Relaxed crystal structures

CaLaFeCrO6 (Pc), relaxed in r2SCAN:
{"group": "Pc", "cell": {"a": 5.441, "b": 5.458, "c": 9.354, "beta": 125.43}, "sites": [["Ca", "2a", 0, 0.212, 0], ["La", "2a", 0.4835, 0.2759, 0.4991], ["Fe", "2a", 0.2369, 0.2527, 0.7485], ["Cr", "2a", 0.7387, 0.2482, 0.2484], ["O", "2a", 0.0538, 0.0287, 0.2856], ["O", "2a", 0.4176, 0.463, 0.2101], ["O", "2a", 0.4967, 0.0219, 0.7189], ["O", "2a", 0.5757, 0.2626, 0.0089], ["O", "2a", 0.922, 0.2366, 0.4942], ["O", "2a", 0.9905, 0.4738, 0.7921]]}

LaMn2B6 (Immm), no spin, relaxed in r2SCAN:
{"group": "Immm", "cell": {"a": 3.116, "b": 6.478, "c": 8.301}, "sites": [["La", "2a", 0, 0, 0], ["Mn", "4j", 0.5, 0, 0.3443], ["B", "4h", 0, 0.1361, 0.5], ["B", "8l", 0, 0.2343, 0.3023]]}

YMn2B6 (Immm), no spin, relaxed in r2SCAN:
{"group": "Immm", "cell": {"a": 3.08, "b": 6.292, "c": 8.209}, "sites": [["Y", "2a", 0, 0, 0], ["Mn", "4j", 0.5, 0, 0.345], ["B", "4h", 0, 0.1414, 0.5], ["B", "8l", 0, 0.2393, 0.304]]}

Sr2La2CoFeO8 (Amm2), relaxed in r2SCAN:
{"group": "Amm2", "cell": {"a": 5.401, "b": 5.4, "c": 12.52}, "sites": [["Sr", "2a", 0, 0, 0], ["Sr", "2b", 0.5, 0, 0.2129], ["La", "2a", 0, 0, 0.7173], ["La", "2b", 0.5, 0, 0.4924], ["Co", "2a", 0, 0, 0.3544], ["Fe", "2b", 0.5, 0, 0.8589], ["O", "2a", 0, 0, 0.1982], ["O", "2a", 0, 0, 0.5216], ["O", "2b", 0.5, 0, 0.0192], ["O", "2b", 0.5, 0, 0.6799], ["O", "8f", 0.2457, 0.2481, 0.3544]]}

Sr2La2CoFeO8 (Pm), relaxed in r2SCAN+U:
{"group": "Pm", "cell": {"a": 5.401, "b": 5.386, "c": 6.97, "beta": 112.72}, "sites": [["Sr", "1a", 0, 0, 0], ["Sr", "1b", 0.209, 0.5, 0.4233], ["La", "1a", 0.6993, 0, 0.4293], ["La", "1b", 0.4928, 0.5, 0.9924], ["Co", "1a", 0.35, 0, 0.7044], ["Fe", "1b", 0.8587, 0.5, 0.72], ["O", "1a", 0.2093, 0, 0.3756], ["O", "1a", 0.5338, 0, 0.0697], ["O", "1b", 0.0218, 0.5, 0.0341], ["O", "1b", 0.6791, 0.5, 0.3655], ["O", "2c", 0.1052, 0.2474, 0.7089], ["O", "2c", 0.6023, 0.25, 0.7162]]}

Sr2La2CoFeO8 (Cmmm), relaxed in r2SCAN:
{"group": "Cmmm", "cell": {"a": 12.452, "b": 5.417, "c": 5.417}, "sites": [["Co", "2a", 0, 0, 0], ["Fe", "2c", 0.5, 0, 0.5], ["La", "4g", 0.3594, 0, 0], ["Sr", "4h", 0.1393, 0, 0.5], ["O", "4g", 0.1637, 0, 0], ["O", "4h", 0.3353, 0, 0.5], ["O", "8n", 0, 0.2531, 0.238]]}
